Relaxed structures from a DFT study of these cases:
- tricarbonyl(trimethylenemethane)ruthenium adsorbed on a full inhibitor layer of trichloro(propyl)silane (bound by Si(nPr)Cl3 → SiC3H7Cl* + 2 Cl*; 1.3 per nm²) on bare Ru(0001)
- the reaction Ru(tmm)(CO)3 → Ru(tmm)(CO)2* + CO* (Ru(tmm)(CO)3 = tricarbonyl(trimethylenemethane)ruthenium) at a full inhibitor layer of trichloro(propyl)silane (bound by Si(nPr)Cl3 → SiC3H7Cl* + 2 Cl*; 1.3 per nm²) on bare Ru(0001)
- tricarbonyl(trimethylenemethane)ruthenium adsorbed on a full inhibitor layer of trichloro(propyl)silane (bound by Si(nPr)Cl3 → SiC3H7Cl* + 2 Cl*; 1.3 per nm²), less one molecule per cell, on bare Ru(0001)
- the reaction Ru(tmm)(CO)3 → Ru(tmm)(CO)2* + CO* (Ru(tmm)(CO)3 = tricarbonyl(trimethylenemethane)ruthenium) at a full inhibitor layer of trichloro(propyl)silane (bound by Si(nPr)Cl3 → SiC3H7Cl* + 2 Cl*; 1.3 per nm²), less one molecule per cell, on bare Ru(0001)

They can include metastable forms and reference structures, such as a clean host or a free molecule. Learned potentials proposed many of the starting structures, and made any amorphous part.

A slab (C13Cl6H20O3Ru101Si2), relaxed in r2SCAN+rVV10 with the first 50 atoms held:
145
Lattice="13.485 0 0 -6.7425 11.6784 0 0 0 25" pbc="T T F"
Ru 0 1.557 6
Ru 2.697 1.557 6
Ru 5.394 1.557 6
Ru 8.091 1.557 6
Ru 10.788 1.557 6
Ru -1.349 3.893 6
Ru 1.348 3.893 6
Ru 4.045 3.893 6
Ru 6.742 3.893 6
Ru 9.439 3.893 6
Ru -2.697 6.229 6
Ru 0 6.229 6
Ru 2.697 6.229 6
Ru 5.394 6.229 6
Ru 8.091 6.229 6
Ru -4.046 8.564 6
Ru -1.349 8.564 6
Ru 1.348 8.564 6
Ru 4.045 8.564 6
Ru 6.742 8.564 6
Ru -5.394 10.9 6
Ru -2.697 10.9 6
Ru 0 10.9 6
Ru 2.697 10.9 6
Ru 5.394 10.9 6
Ru 1.348 0.779 8.126
Ru 4.045 0.779 8.126
Ru 6.742 0.779 8.126
Ru 9.439 0.779 8.126
Ru 12.136 0.779 8.126
Ru 0 3.114 8.126
Ru 2.697 3.114 8.126
Ru 5.394 3.114 8.126
Ru 8.091 3.114 8.126
Ru 10.788 3.114 8.126
Ru -1.349 5.45 8.126
Ru 1.348 5.45 8.126
Ru 4.045 5.45 8.126
Ru 6.742 5.45 8.126
Ru 9.439 5.45 8.126
Ru -2.697 7.786 8.126
Ru 0 7.786 8.126
Ru 2.697 7.786 8.126
Ru 5.394 7.786 8.126
Ru 8.091 7.786 8.126
Ru -4.046 10.121 8.126
Ru -1.349 10.121 8.126
Ru 1.348 10.121 8.126
Ru 4.045 10.121 8.126
Ru 6.742 10.121 8.126
Ru 0.015 1.565 10.246
Ru 5.383 1.564 10.246
Ru -1.349 3.899 10.243
Ru 6.752 3.893 10.229
Ru 9.448 3.881 10.246
Ru 0.005 6.229 10.241
Ru 2.7 6.221 10.233
Ru 8.09 6.233 10.223
Ru -1.345 8.552 10.246
Ru 1.345 8.572 10.243
Ru 4.035 8.57 10.235
Ru 6.736 8.569 10.242
Ru -5.387 10.899 10.238
Ru -2.7 10.896 10.221
Ru -0.002 10.904 10.215
Ru 5.394 10.898 10.221
Ru 10.783 1.54 10.262
Ru 2.703 1.562 10.255
Ru 8.094 1.558 10.275
Ru 1.353 3.903 10.265
Ru 4.054 3.891 10.26
Ru -2.694 6.221 10.257
Ru 5.386 6.224 10.253
Ru -4.034 8.556 10.264
Ru 2.693 10.898 10.261
Ru 1.366 0.74 12.303
Ru 4.071 0.797 12.298
Ru 6.728 0.763 12.276
Ru 12.142 0.793 12.274
Ru -0.016 3.126 12.292
Ru 8.074 3.118 12.307
Ru 10.812 3.102 12.313
Ru 6.746 5.441 12.281
Ru 9.429 5.431 12.292
Ru -1.331 5.464 12.329
Ru 1.343 5.468 12.312
Ru 4.012 5.463 12.299
Ru -0.007 7.796 12.285
Ru 2.691 7.779 12.311
Ru 5.42 7.807 12.291
Ru 8.065 7.769 12.281
Ru -4.07 10.14 12.293
Ru 1.336 10.102 12.33
Ru 4.076 10.108 12.3
Ru 6.743 10.142 12.286
Ru 9.418 0.777 12.364
Ru 2.717 3.081 12.412
Ru 5.425 3.115 12.392
Ru -2.7 7.788 12.351
Ru -1.333 10.137 12.391
Cl -1.264 2.248 14.229
H 7.733 3.27 14.242
C 6.665 3.669 14.154
Si -2.747 5.647 14.225
Cl 2.727 6.299 14.246
Si 2.754 10.206 14.219
Cl -5.488 10.841 14.248
Cl 6.707 7.387 14.321
C -1.192 10.26 14.255
H 6.744 4.747 14.384
Ru 4.091 2.134 14.533
C 2.38 3.131 14.538
Cl 9.359 0.667 14.891
Cl -2.916 7.764 14.856
H 6.734 1.055 14.955
C 5.911 3.032 15.265
O 1.567 3.57 15.257
O -1.118 10.325 15.405
C 6.015 1.637 15.521
H 4.628 4.727 15.666
H 1.016 8.26 15.663
H 3.587 8.501 15.704
C 3.416 0.976 15.827
H 10.637 3.802 15.825
C 4.853 3.701 15.934
H -0.485 4.758 15.902
C -2.642 4.872 15.93
C 2.888 9.327 15.876
C 1.568 8.796 16.444
H 5.825 1.264 16.519
H 10.041 5.3 16.543
C -1.271 5.098 16.58
H 3.373 10.008 16.584
O 3.038 0.267 16.65
H -1.113 6.172 16.722
H 0.932 9.635 16.736
H 4.585 3.399 16.938
H 2.377 6.995 17.337
C 1.792 7.87 17.633
H -1.262 3.294 17.776
C -1.141 4.371 17.912
H 0.844 7.516 18.041
H -0.16 4.543 18.358
H 2.335 8.38 18.432
H -1.901 4.706 18.622

A slab (C6Cl6H14Ru100Si2), relaxed in r2SCAN+rVV10 with the first 50 atoms held:
128
Lattice="13.485 0 0 -6.7425 11.6784 0 0 0 27.5" pbc="T T F"
Ru 0 1.557 6
Ru 2.697 1.557 6
Ru 5.394 1.557 6
Ru 8.091 1.557 6
Ru 10.788 1.557 6
Ru -1.349 3.893 6
Ru 1.348 3.893 6
Ru 4.045 3.893 6
Ru 6.742 3.893 6
Ru 9.439 3.893 6
Ru -2.697 6.229 6
Ru 0 6.229 6
Ru 2.697 6.229 6
Ru 5.394 6.229 6
Ru 8.091 6.229 6
Ru -4.046 8.564 6
Ru -1.349 8.564 6
Ru 1.348 8.564 6
Ru 4.045 8.564 6
Ru 6.742 8.564 6
Ru -5.394 10.9 6
Ru -2.697 10.9 6
Ru 0 10.9 6
Ru 2.697 10.9 6
Ru 5.394 10.9 6
Ru 1.348 0.779 8.126
Ru 4.045 0.779 8.126
Ru 6.742 0.779 8.126
Ru 9.439 0.779 8.126
Ru 12.136 0.779 8.126
Ru 0 3.114 8.126
Ru 2.697 3.114 8.126
Ru 5.394 3.114 8.126
Ru 8.091 3.114 8.126
Ru 10.788 3.114 8.126
Ru -1.349 5.45 8.126
Ru 1.348 5.45 8.126
Ru 4.045 5.45 8.126
Ru 6.742 5.45 8.126
Ru 9.439 5.45 8.126
Ru -2.697 7.786 8.126
Ru 0 7.786 8.126
Ru 2.697 7.786 8.126
Ru 5.394 7.786 8.126
Ru 8.091 7.786 8.126
Ru -4.046 10.121 8.126
Ru -1.349 10.121 8.126
Ru 1.348 10.121 8.126
Ru 4.045 10.121 8.126
Ru 6.742 10.121 8.126
Ru -1.348 3.896 10.235
Ru 9.438 3.889 10.244
Ru 0.003 6.226 10.225
Ru 2.7 6.221 10.238
Ru 8.093 6.223 10.232
Ru 6.737 8.572 10.25
Ru -5.384 10.902 10.236
Ru -2.699 10.898 10.247
Ru -0.01 10.908 10.229
Ru 5.393 10.898 10.235
Ru 10.782 1.543 10.265
Ru 0.014 1.562 10.254
Ru 2.698 1.567 10.254
Ru 5.392 1.562 10.265
Ru 8.09 1.552 10.268
Ru 1.351 3.902 10.253
Ru 4.057 3.891 10.26
Ru 6.749 3.884 10.258
Ru -2.696 6.222 10.258
Ru 5.388 6.217 10.256
Ru -4.037 8.56 10.272
Ru -1.344 8.562 10.255
Ru 1.359 8.566 10.25
Ru 4.032 8.57 10.254
Ru 2.697 10.901 10.258
Ru 1.378 0.769 12.313
Ru 4.079 0.802 12.295
Ru 6.713 0.789 12.296
Ru 12.135 0.797 12.281
Ru 0.003 3.119 12.31
Ru 2.715 3.082 12.29
Ru 5.397 3.097 12.305
Ru 8.076 3.132 12.299
Ru 10.803 3.11 12.312
Ru 4.025 5.432 12.311
Ru 6.749 5.447 12.322
Ru 9.427 5.423 12.332
Ru -1.314 5.464 12.315
Ru 1.344 5.457 12.319
Ru -0.006 7.81 12.284
Ru 2.691 7.771 12.33
Ru 5.415 7.801 12.294
Ru 8.069 7.761 12.285
Ru -4.055 10.14 12.304
Ru -1.319 10.136 12.288
Ru 1.291 10.093 12.32
Ru 4.075 10.113 12.332
Ru 6.743 10.143 12.305
Ru 9.406 0.794 12.361
Ru -2.685 7.815 12.354
Cl -1.263 2.263 14.24
Si -2.679 5.753 14.21
Cl 6.723 7.036 14.246
Si 2.68 10.271 14.21
Cl 2.697 6.181 14.262
Cl -5.411 10.9 14.253
Cl -2.705 7.942 14.827
Cl 9.21 0.744 14.855
H 0.717 8.403 15.484
H -0.363 4.705 15.776
H 3.216 8.526 15.819
H 10.71 3.973 15.869
C -2.492 5.029 15.931
C 2.583 9.418 15.883
C 1.153 9.028 16.274
H 0.528 9.926 16.323
C -1.065 5.179 16.471
H -0.795 6.239 16.495
H 10.271 5.52 16.592
H 3.027 10.076 16.637
H 1.67 7.346 17.539
C 1.11 8.283 17.602
H -1.128 3.501 17.84
C -0.911 4.571 17.859
H 0.084 8.044 17.889
H 0.105 4.701 18.238
H 1.552 8.882 18.401
H -1.598 5.037 18.569

A slab (C10Cl3H13O3Ru101Si), relaxed in r2SCAN+rVV10 with the first 50 atoms held:
131
Lattice="13.485 0 0 -6.7425 11.6784 0 0 0 25" pbc="T T F"
Ru 0 1.557 6
Ru 2.697 1.557 6
Ru 5.394 1.557 6
Ru 8.091 1.557 6
Ru 10.788 1.557 6
Ru -1.349 3.893 6
Ru 1.348 3.893 6
Ru 4.045 3.893 6
Ru 6.742 3.893 6
Ru 9.439 3.893 6
Ru -2.697 6.229 6
Ru 0 6.229 6
Ru 2.697 6.229 6
Ru 5.394 6.229 6
Ru 8.091 6.229 6
Ru -4.046 8.564 6
Ru -1.349 8.564 6
Ru 1.348 8.564 6
Ru 4.045 8.564 6
Ru 6.742 8.564 6
Ru -5.394 10.9 6
Ru -2.697 10.9 6
Ru 0 10.9 6
Ru 2.697 10.9 6
Ru 5.394 10.9 6
Ru 1.348 0.779 8.126
Ru 4.045 0.779 8.126
Ru 6.742 0.779 8.126
Ru 9.439 0.779 8.126
Ru 12.136 0.779 8.126
Ru 0 3.114 8.126
Ru 2.697 3.114 8.126
Ru 5.394 3.114 8.126
Ru 8.091 3.114 8.126
Ru 10.788 3.114 8.126
Ru -1.349 5.45 8.126
Ru 1.348 5.45 8.126
Ru 4.045 5.45 8.126
Ru 6.742 5.45 8.126
Ru 9.439 5.45 8.126
Ru -2.697 7.786 8.126
Ru 0 7.786 8.126
Ru 2.697 7.786 8.126
Ru 5.394 7.786 8.126
Ru 8.091 7.786 8.126
Ru -4.046 10.121 8.126
Ru -1.349 10.121 8.126
Ru 1.348 10.121 8.126
Ru 4.045 10.121 8.126
Ru 6.742 10.121 8.126
Ru 2.696 1.565 10.249
Ru 9.443 3.879 10.229
Ru -2.691 6.234 10.235
Ru 5.382 6.227 10.237
Ru 8.08 6.234 10.221
Ru -1.349 8.561 10.248
Ru 1.35 8.552 10.248
Ru 4.029 8.562 10.241
Ru -5.389 10.895 10.235
Ru -0.015 10.902 10.227
Ru 5.399 10.895 10.233
Ru 10.781 1.544 10.265
Ru 0.013 1.563 10.254
Ru 5.385 1.555 10.257
Ru 8.09 1.564 10.271
Ru -1.342 3.9 10.256
Ru 1.357 3.895 10.255
Ru 4.039 3.889 10.266
Ru 6.752 3.892 10.262
Ru 0.002 6.218 10.26
Ru 2.694 6.216 10.257
Ru -4.038 8.559 10.257
Ru 6.745 8.565 10.253
Ru -2.701 10.899 10.255
Ru 2.693 10.894 10.259
Ru 6.721 0.732 12.277
Ru 1.377 0.763 12.31
Ru 4.066 0.778 12.29
Ru 12.13 0.79 12.286
Ru 0.01 3.113 12.315
Ru 2.705 3.119 12.306
Ru 5.403 3.126 12.339
Ru 10.803 3.088 12.284
Ru 1.368 5.444 12.298
Ru 4.017 5.432 12.293
Ru 9.444 5.394 12.312
Ru -1.337 5.48 12.328
Ru 6.756 5.456 12.301
Ru -2.685 7.813 12.296
Ru 0.014 7.793 12.303
Ru 2.69 7.754 12.309
Ru 5.353 7.803 12.325
Ru -4.042 10.124 12.327
Ru -1.354 10.103 12.297
Ru 1.284 10.089 12.32
Ru 4.061 10.107 12.307
Ru 6.751 10.135 12.301
Ru 9.422 0.766 12.37
Ru 8.011 3.111 12.367
Ru 8.104 7.741 12.402
C 6.875 7.318 13.982
C -3.245 5.808 14.066
Cl -1.306 2.36 14.235
C 6.9 2.988 14.247
Si 2.67 10.207 14.201
H 5.757 3.025 14.267
Cl -5.411 10.914 14.251
O -2.118 5.782 14.519
O 5.867 7.841 14.462
H 7.124 1.99 14.645
Ru 8.229 5.93 14.617
H 2.81 7.42 14.629
Cl 9.394 0.617 14.933
H 0.354 8.088 14.897
H 9.413 3.396 15.329
C 7.336 4.005 15.253
H 5.519 5.19 15.278
H 0.685 6.424 15.404
C 0.896 7.472 15.63
C 2.385 7.767 15.6
C 6.503 5.063 15.719
C 8.665 4.055 15.755
C 2.725 9.242 15.816
C 8.707 6.963 16.124
H 3.744 9.363 16.201
H 2.905 7.149 16.34
H 2.047 9.703 16.541
H 0.47 7.701 16.611
H 6.596 5.389 16.748
H 8.827 4.348 16.784
O 8.989 7.634 17.009

A slab (C10Cl3H13O3Ru101Si), relaxed in r2SCAN+rVV10 with the first 50 atoms held:
131
Lattice="13.485 0 0 -6.7425 11.6784 0 0 0 25" pbc="T T F"
Ru 0 1.557 6
Ru 2.697 1.557 6
Ru 5.394 1.557 6
Ru 8.091 1.557 6
Ru 10.788 1.557 6
Ru -1.349 3.893 6
Ru 1.348 3.893 6
Ru 4.045 3.893 6
Ru 6.742 3.893 6
Ru 9.439 3.893 6
Ru -2.697 6.229 6
Ru 0 6.229 6
Ru 2.697 6.229 6
Ru 5.394 6.229 6
Ru 8.091 6.229 6
Ru -4.046 8.564 6
Ru -1.349 8.564 6
Ru 1.348 8.564 6
Ru 4.045 8.564 6
Ru 6.742 8.564 6
Ru -5.394 10.9 6
Ru -2.697 10.9 6
Ru 0 10.9 6
Ru 2.697 10.9 6
Ru 5.394 10.9 6
Ru 1.348 0.779 8.126
Ru 4.045 0.779 8.126
Ru 6.742 0.779 8.126
Ru 9.439 0.779 8.126
Ru 12.136 0.779 8.126
Ru 0 3.114 8.126
Ru 2.697 3.114 8.126
Ru 5.394 3.114 8.126
Ru 8.091 3.114 8.126
Ru 10.788 3.114 8.126
Ru -1.349 5.45 8.126
Ru 1.348 5.45 8.126
Ru 4.045 5.45 8.126
Ru 6.742 5.45 8.126
Ru 9.439 5.45 8.126
Ru -2.697 7.786 8.126
Ru 0 7.786 8.126
Ru 2.697 7.786 8.126
Ru 5.394 7.786 8.126
Ru 8.091 7.786 8.126
Ru -4.046 10.121 8.126
Ru -1.349 10.121 8.126
Ru 1.348 10.121 8.126
Ru 4.045 10.121 8.126
Ru 6.742 10.121 8.126
Ru 2.698 1.567 10.247
Ru 9.443 3.879 10.228
Ru -2.688 6.234 10.238
Ru 5.385 6.23 10.234
Ru 8.078 6.237 10.221
Ru 1.353 8.553 10.249
Ru 4.029 8.562 10.242
Ru -0.015 10.905 10.225
Ru 5.406 10.899 10.23
Ru 10.783 1.54 10.271
Ru 0.003 1.562 10.254
Ru 5.392 1.559 10.26
Ru 8.094 1.562 10.278
Ru -1.342 3.902 10.258
Ru 1.354 3.891 10.257
Ru 4.041 3.888 10.265
Ru 6.752 3.895 10.267
Ru 0.001 6.218 10.257
Ru 2.695 6.217 10.254
Ru -4.041 8.554 10.255
Ru -1.352 8.562 10.252
Ru 6.75 8.568 10.251
Ru -5.395 10.89 10.255
Ru -2.699 10.9 10.251
Ru 2.695 10.896 10.256
Ru 6.736 0.735 12.276
Ru 1.374 0.763 12.303
Ru 4.038 0.761 12.311
Ru 12.154 0.775 12.304
Ru 0.004 3.115 12.314
Ru 5.411 3.14 12.335
Ru 10.801 3.087 12.283
Ru 2.701 3.153 12.304
Ru 1.368 5.444 12.295
Ru 4.018 5.435 12.29
Ru 9.444 5.395 12.312
Ru -1.333 5.483 12.333
Ru 6.756 5.463 12.301
Ru -2.689 7.808 12.296
Ru 0.013 7.792 12.301
Ru 2.689 7.755 12.309
Ru 5.354 7.804 12.325
Ru -4.037 10.125 12.316
Ru -1.326 10.084 12.291
Ru 1.281 10.09 12.326
Ru 4.075 10.108 12.306
Ru 6.716 10.122 12.293
Ru 9.424 0.766 12.375
Ru 8.014 3.115 12.368
Ru 8.103 7.77 12.422
C 6.885 7.356 13.994
C -3.251 5.813 14.067
Cl 2.694 0.009 14.247
Cl -1.301 2.361 14.235
C 6.893 2.992 14.243
Si 2.683 10.216 14.197
H 5.748 3.023 14.259
O -2.124 5.786 14.521
O 5.873 7.875 14.472
H 7.118 1.995 14.643
Ru 8.222 5.938 14.616
H 2.824 7.427 14.62
Cl 9.39 0.623 14.936
H 0.376 8.097 14.943
C 7.319 4.013 15.25
H 9.395 3.402 15.34
H 5.503 5.199 15.257
H 0.714 6.433 15.441
C 2.421 7.773 15.601
C 6.484 5.073 15.705
C 0.932 7.48 15.664
C 8.645 4.062 15.761
C 2.766 9.249 15.81
C 8.707 6.959 16.128
H 3.792 9.369 16.172
H 2.957 7.155 16.329
H 2.104 9.709 16.55
H 6.571 5.406 16.732
H 0.53 7.709 16.654
H 8.802 4.356 16.791
O 8.997 7.627 17.012

A slab (C10Cl3H13O3Ru101Si), relaxed in r2SCAN+rVV10 with the first 50 atoms held:
131
Lattice="13.485 0 0 -6.7425 11.6784 0 0 0 25" pbc="T T F"
Ru 0 1.557 6
Ru 2.697 1.557 6
Ru 5.394 1.557 6
Ru 8.091 1.557 6
Ru 10.788 1.557 6
Ru -1.349 3.893 6
Ru 1.348 3.893 6
Ru 4.045 3.893 6
Ru 6.742 3.893 6
Ru 9.439 3.893 6
Ru -2.697 6.229 6
Ru 0 6.229 6
Ru 2.697 6.229 6
Ru 5.394 6.229 6
Ru 8.091 6.229 6
Ru -4.046 8.564 6
Ru -1.349 8.564 6
Ru 1.348 8.564 6
Ru 4.045 8.564 6
Ru 6.742 8.564 6
Ru -5.394 10.9 6
Ru -2.697 10.9 6
Ru 0 10.9 6
Ru 2.697 10.9 6
Ru 5.394 10.9 6
Ru 1.348 0.779 8.126
Ru 4.045 0.779 8.126
Ru 6.742 0.779 8.126
Ru 9.439 0.779 8.126
Ru 12.136 0.779 8.126
Ru 0 3.114 8.126
Ru 2.697 3.114 8.126
Ru 5.394 3.114 8.126
Ru 8.091 3.114 8.126
Ru 10.788 3.114 8.126
Ru -1.349 5.45 8.126
Ru 1.348 5.45 8.126
Ru 4.045 5.45 8.126
Ru 6.742 5.45 8.126
Ru 9.439 5.45 8.126
Ru -2.697 7.786 8.126
Ru 0 7.786 8.126
Ru 2.697 7.786 8.126
Ru 5.394 7.786 8.126
Ru 8.091 7.786 8.126
Ru -4.046 10.121 8.126
Ru -1.349 10.121 8.126
Ru 1.348 10.121 8.126
Ru 4.045 10.121 8.126
Ru 6.742 10.121 8.126
Ru 2.701 1.553 10.244
Ru 1.324 3.884 10.21
Ru 4.055 3.903 10.233
Ru 9.433 3.891 10.249
Ru -0.012 6.237 10.242
Ru 1.348 8.558 10.235
Ru -5.399 10.894 10.241
Ru -2.692 10.893 10.249
Ru -0.01 10.911 10.224
Ru 5.404 10.897 10.215
Ru 8.092 1.548 10.267
Ru 10.785 1.547 10.265
Ru 0.004 1.57 10.255
Ru 5.402 1.565 10.27
Ru -1.329 3.879 10.258
Ru 6.744 3.895 10.269
Ru -2.704 6.236 10.251
Ru 2.704 6.219 10.252
Ru 5.39 6.217 10.271
Ru 8.077 6.235 10.262
Ru -4.042 8.55 10.251
Ru -1.35 8.566 10.269
Ru 4.036 8.573 10.252
Ru 6.748 8.566 10.257
Ru 2.707 10.9 10.255
Ru 4.052 0.741 12.296
Ru 1.38 0.775 12.3
Ru 6.741 0.777 12.298
Ru 2.7 3.113 12.309
Ru 8.063 3.117 12.289
Ru 10.791 3.137 12.29
Ru 9.435 5.447 12.316
Ru -1.376 5.451 12.304
Ru 1.334 5.501 12.324
Ru 4.042 5.489 12.341
Ru 6.755 5.473 12.307
Ru -2.698 7.814 12.296
Ru -0.012 7.811 12.322
Ru 2.732 7.805 12.294
Ru 5.397 7.786 12.303
Ru 8.075 7.794 12.297
Ru -4.04 10.11 12.314
Ru -1.317 10.108 12.293
Ru 1.291 10.098 12.322
Ru 4.107 10.106 12.343
Ru 6.726 10.076 12.294
Ru 9.425 0.798 12.359
Ru 12.177 0.786 12.414
Ru 0.067 3.127 12.351
Ru 5.425 3.119 12.351
C 3.635 3.638 14.042
Cl 10.75 4.691 14.247
C 1.105 6.056 14.244
Si 2.652 10.411 14.187
Cl -4.001 11.606 14.239
C 12.387 0.777 14.268
O 4.723 3.349 14.516
Ru 1.748 4.173 14.533
Cl 9.104 0.911 14.822
O 0.69 7.033 14.796
H 3.328 7.722 15.086
H 5.426 9.155 15.056
O 12.513 0.759 15.419
H 1.205 1.744 15.884
H -0.56 3.354 15.93
H 5.657 7.617 15.891
C 3.614 8.356 15.939
C 5.12 8.567 15.929
C 2.829 9.67 15.912
C 1.924 2.533 16.056
C 0.165 4.141 16.104
H 2.953 2.237 16.221
H -0.226 5.127 16.32
H 1.802 9.528 16.269
C 1.467 3.781 16.565
C 2.427 4.83 16.551
H 3.297 10.417 16.56
H 3.471 4.598 16.725
H 2.106 5.84 16.774
H 3.329 7.792 16.832
H 5.446 9.111 16.819
